Relaxed structures from a DFT study of Zn on Al's site at the intrinsic stacking fault on (111) in AlP (F-43m)

They can include metastable forms, forms that only their symmetry keeps from distorting, and reference structures, such as a clean host or a free molecule. Many lattices were held, and may come from another functional. Learned potentials proposed many of the starting structures, and made any amorphous part.

A periodic cell with the fault and a point defect at one site (95 Al, 96 P and 1 Zn atoms, charge -1), relaxed in r2SCAN:
192
Lattice="11.6084 -6.7021 0 0 13.4042 0 0 0 25.2968" pbc="T T T"
P 5.804 -3.35 2.355
P 9.678 -3.353 2.353
P 0 0.001 2.359
P 3.864 -0.001 2.352
P 7.739 0.001 2.357
P 1.93 3.349 2.353
P 5.803 3.352 2.355
P 9.674 3.358 2.353
P 0 6.704 2.356
P 3.869 6.703 2.357
P 7.744 6.701 2.353
P 1.934 10.06 2.352
Al 7.744 -4.47 3.134
Al 1.909 -1.101 3.138
Al 5.798 -1.113 3.135
Al 9.674 -1.123 3.136
Al 0 2.205 3.138
Al 3.864 2.232 3.134
Al 7.744 2.239 3.136
Al 1.934 5.579 3.136
Al 5.81 5.589 3.135
Al 9.699 5.601 3.138
Al 0 8.944 3.134
Al 3.864 8.941 3.135
P 7.74 -4.469 5.513
P 1.94 -1.12 5.52
P 5.804 -1.118 5.513
P 9.674 -1.116 5.514
P 0 2.24 5.52
P 3.868 2.233 5.513
P 7.737 2.234 5.514
P 1.934 5.586 5.514
P 5.803 5.584 5.513
P 9.668 5.582 5.52
P 0 8.938 5.513
P 3.87 8.936 5.513
Al 9.677 -5.587 6.299
Al 3.87 -2.234 6.302
Al 7.74 -2.235 6.298
Al 1.931 1.115 6.299
Al 5.803 1.117 6.298
Al 9.674 1.119 6.298
Al 0 4.469 6.303
Al 3.868 4.467 6.298
Al 7.738 4.468 6.303
Al 1.934 7.821 6.298
Al 5.805 7.819 6.298
Al 0 11.174 6.299
P 9.673 -5.586 8.675
P 3.872 -2.236 8.677
P 7.74 -2.235 8.673
P 1.935 1.117 8.675
P 5.804 1.116 8.673
P 9.673 1.117 8.673
P 0 4.47 8.677
P 3.869 4.467 8.673
P 7.736 4.466 8.677
P 1.935 7.819 8.673
P 5.805 7.818 8.673
P 0 11.169 8.675
Al 5.806 -3.353 9.469
Al 9.674 -3.352 9.468
Al 0 -0.001 9.468
Al 3.869 -0.001 9.468
Al 7.739 -0.001 9.467
Al 5.802 3.35 9.469
Al 1.934 3.35 9.468
Al 9.673 3.351 9.468
Al 0 6.704 9.469
Al 3.869 6.702 9.467
Al 7.739 6.701 9.468
Al 1.935 10.053 9.468
P 5.805 -3.352 11.848
P 9.674 -3.352 11.847
P 0 -0.001 11.847
P 3.87 0 11.847
P 7.739 0 11.847
P 1.935 3.35 11.847
P 5.803 3.35 11.848
P 9.674 3.35 11.847
P 0 6.703 11.848
P 3.869 6.702 11.847
P 7.739 6.702 11.847
P 1.935 10.052 11.847
Al 9.674 -5.586 12.643
Al 3.87 -2.235 12.641
Al 7.739 -2.234 12.643
Al 1.935 1.116 12.643
Al 5.804 1.116 12.643
Al 9.673 1.117 12.643
Al 0 4.468 12.641
Al 3.869 4.468 12.643
Al 7.739 4.468 12.641
Al 1.935 7.819 12.643
Al 5.804 7.818 12.643
Al 0 11.17 12.643
P 9.674 -5.585 15.019
P 3.869 -2.233 15.016
P 7.739 -2.234 15.019
P 1.934 1.117 15.019
P 5.804 1.117 15.019
P 9.673 1.118 15.02
P 0 4.467 15.017
P 3.869 4.468 15.019
P 7.74 4.469 15.017
P 1.935 7.82 15.019
P 5.804 7.819 15.019
P 0 11.171 15.019
Al 9.675 -3.351 15.812
Al 5.803 -3.35 15.809
Al 0 0 15.814
Al 3.869 0 15.812
Al 7.739 0 15.813
Al 1.934 3.351 15.812
Al 5.806 3.352 15.81
Al 9.674 3.352 15.812
Al 0 6.701 15.81
Al 3.87 6.702 15.813
Al 7.74 6.702 15.812
Al 1.935 10.054 15.812
P 9.675 -3.351 18.178
P 5.802 -3.348 18.175
P 0 0.001 18.18
P 3.868 0.001 18.177
P 7.739 0.001 18.179
P 1.934 3.351 18.178
P 5.807 3.354 18.175
P 9.674 3.354 18.178
P 0 6.7 18.175
P 3.869 6.703 18.179
P 7.741 6.703 18.178
P 1.934 10.056 18.177
Al 7.736 -4.465 18.97
Al 1.933 -1.115 18.983
Al 5.802 -1.115 18.974
Al 9.674 -1.118 18.974
Al 0 2.233 18.983
Al 3.872 2.237 18.97
Al 7.741 2.237 18.974
Al 1.934 5.584 18.974
Al 5.806 5.588 18.974
Al 9.675 5.587 18.983
Al 0 8.934 18.97
Al 3.868 8.939 18.974
P 7.736 -4.465 21.33
P 1.929 -1.112 21.344
P 5.801 -1.113 21.339
P 9.674 -1.118 21.339
P 0 2.229 21.344
P 3.872 2.237 21.33
P 7.742 2.238 21.339
P 1.934 5.584 21.339
P 5.807 5.589 21.339
P 9.679 5.591 21.344
P 0 8.935 21.33
P 3.866 8.94 21.339
Al 3.861 -2.227 22.135
Al 7.735 -2.234 22.131
Al 5.804 1.123 22.13
Al 9.677 1.117 22.131
Al 0 4.461 22.135
Al 3.873 4.468 22.13
Al 7.747 4.475 22.135
Al 1.931 7.819 22.13
Al 5.804 7.825 22.13
Al 9.666 -5.579 22.16
Al 1.942 1.123 22.159
Al 0 11.164 22.16
P 9.673 -5.583 24.496
P 3.862 -2.228 24.5
P 7.734 -2.228 24.497
P 1.936 1.12 24.496
P 5.81 1.121 24.497
P 9.672 1.114 24.497
P 0 4.462 24.501
P 3.874 4.474 24.497
P 7.746 4.474 24.501
P 1.936 7.815 24.497
P 5.798 7.823 24.497
P 0 11.171 24.497
Al 9.666 -3.376 25.269
Al 5.797 -3.345 25.276
Zn 0.001 0.002 25.283
Al 3.85 0.022 25.268
Al 7.739 0.002 25.279
Al 1.943 3.327 25.269
Al 5.811 3.357 25.277
Al 9.701 3.36 25.269
Al 0 6.696 25.277
Al 3.869 6.704 25.279
Al 7.758 6.724 25.269
Al 1.907 10.061 25.268
